Relaxed structures: Zn0.4375Cd0.5625Se/Zn0.125Cd0.25Mg0.625S0.125Se0.125Te0.75 on GaSb(001)

Each layer is strained to the substrate's lattice, and an alloy is one quasirandom cell.

Bulk Zn0.125Cd0.25Mg0.625S0.125Se0.125Te0.75, strained in its (001) plane (4 Cd, 10 Mg, 2 S, 2 Se, 12 Te and 2 Zn atoms), relaxed in r2SCAN+rVV10:
32
Lattice="8.6394 0 0 0 8.6394 0 0 0 12.9244" pbc="T T T"
Mg 0.005 4.32 0.755
Zn 4.332 4.35 0.838
Cd 4.4 8.582 1.058
Mg 8.53 8.584 1.099
Te 2.212 4.41 2.378
Te 6.445 4.438 2.443
Se 2.096 8.578 2.43
S 6.526 8.499 2.541
Cd 6.476 2.024 3.931
Cd 2.176 2.108 3.92
Mg 2.023 6.618 4.041
Zn 6.537 6.644 4.009
Te 4.361 6.553 5.531
Se 8.56 6.581 5.535
Te 0.017 2.115 5.674
Te 4.313 2.09 5.691
Mg 8.635 4.492 7.049
Mg 4.32 4.371 7.206
Mg 0.164 8.522 7.283
Mg 4.148 8.584 7.393
Te 6.524 4.34 8.827
S 2.139 8.611 8.842
Te 6.495 8.578 8.832
Te 2.116 4.349 8.856
Mg 2.158 1.963 10.348
Mg 2.185 6.675 10.387
Cd 6.483 2.136 10.562
Mg 6.507 6.456 10.555
Te 0.065 6.568 12.146
Te 0.086 2.031 12.2
Te 4.304 6.442 12.176
Te 4.254 2.179 12.254

A superlattice of the two layers (21 Cd, 13 Mg, 3 S, 28 Se, 17 Te and 14 Zn atoms), relaxed in r2SCAN:
96
Lattice="8.6394 0 0 0 8.6394 0 0 0 36.2262" pbc="T T T"
Zn 8.613 4.428 0.536
Zn 8.614 8.55 0.546
Cd 4.312 4.351 0.659
Cd 4.299 8.599 0.694
Se 1.994 0.064 2.015
Se 1.993 4.265 2.021
Se 6.621 4.369 2.004
Se 6.613 8.608 1.987
Zn 2.054 2.153 3.378
Cd 6.549 2.157 3.47
Cd 2.083 6.494 3.501
Cd 6.548 6.503 3.569
Se 4.167 2.169 4.724
Se 0.134 2.059 4.942
Se 4.299 6.484 4.958
Se 0.016 6.605 5.148
Zn 0.043 0.076 6.432
Cd 4.254 0.083 6.391
Cd 0.041 4.269 6.412
Cd 4.248 4.25 6.39
Se 6.584 0.145 7.754
Se 2.037 0.027 7.897
Se 6.472 4.217 7.858
Se 2.141 4.333 8.003
Zn 2.099 2.156 9.216
Zn 6.547 2.155 9.184
Zn 2.1 6.526 9.226
Cd 6.562 6.528 9.207
Se 4.321 2.141 10.35
Se 4.208 6.502 10.489
Se 0.006 2.165 10.585
Se 0.133 6.501 10.729
Cd 4.255 0.056 11.949
Cd 4.245 4.267 11.915
Zn 0.051 0.069 11.972
Zn 0.05 4.277 11.951
Se 6.577 0.025 13.247
Se 6.577 4.297 13.229
Se 2.057 0.15 13.438
Se 2.043 4.178 13.433
Cd 6.513 6.476 14.717
Cd 6.483 2.165 14.805
Cd 2.124 6.488 14.791
Zn 2.115 2.158 14.898
Se 4.348 6.402 16.244
Se 0.057 2.083 16.297
Se 4.233 2.221 16.268
Se 8.606 6.531 16.315
Mg 8.615 4.308 17.542
Zn 4.345 4.338 17.616
Cd 4.383 8.599 17.777
Mg 8.561 8.617 17.806
Te 2.204 4.402 19.117
Te 6.438 4.407 19.229
S 6.538 8.501 19.241
Se 2.1 8.57 19.161
Cd 6.486 1.981 20.691
Cd 2.165 2.1 20.659
Zn 6.54 6.649 20.73
Mg 2.036 6.603 20.774
Te 4.368 6.562 22.268
Se 8.571 6.568 22.271
Te 0.023 2.094 22.436
Te 4.306 2.075 22.428
Mg 8.636 4.482 23.796
Mg 4.334 4.361 23.915
Mg 0.166 8.49 24.037
Mg 4.137 8.584 24.141
Te 2.137 4.338 25.576
Te 6.52 4.348 25.56
S 2.14 8.606 25.587
Te 6.488 8.581 25.563
Mg 2.18 1.966 27.089
Mg 2.187 6.656 27.105
Cd 6.487 2.141 27.294
Mg 6.481 6.467 27.284
Te 0.061 6.573 28.84
Te 0.103 2.018 28.918
Te 4.29 6.446 28.913
Te 4.266 2.164 29.004
Mg 0.055 4.323 30.358
Zn 4.336 4.349 30.497
Mg 8.569 8.567 30.742
Cd 4.415 8.567 30.752
Te 2.208 4.406 32.036
Te 6.497 4.451 32.031
Se 2.092 8.547 32.125
S 6.582 8.474 32.199
Cd 6.541 2.054 33.51
Cd 2.112 2.103 33.588
Mg 2.004 6.581 33.744
Zn 6.623 6.593 33.672
Te 4.401 6.5 35.107
Te 4.348 2.133 35.217
Se 8.567 6.505 35.303
Te 8.618 2.158 35.378
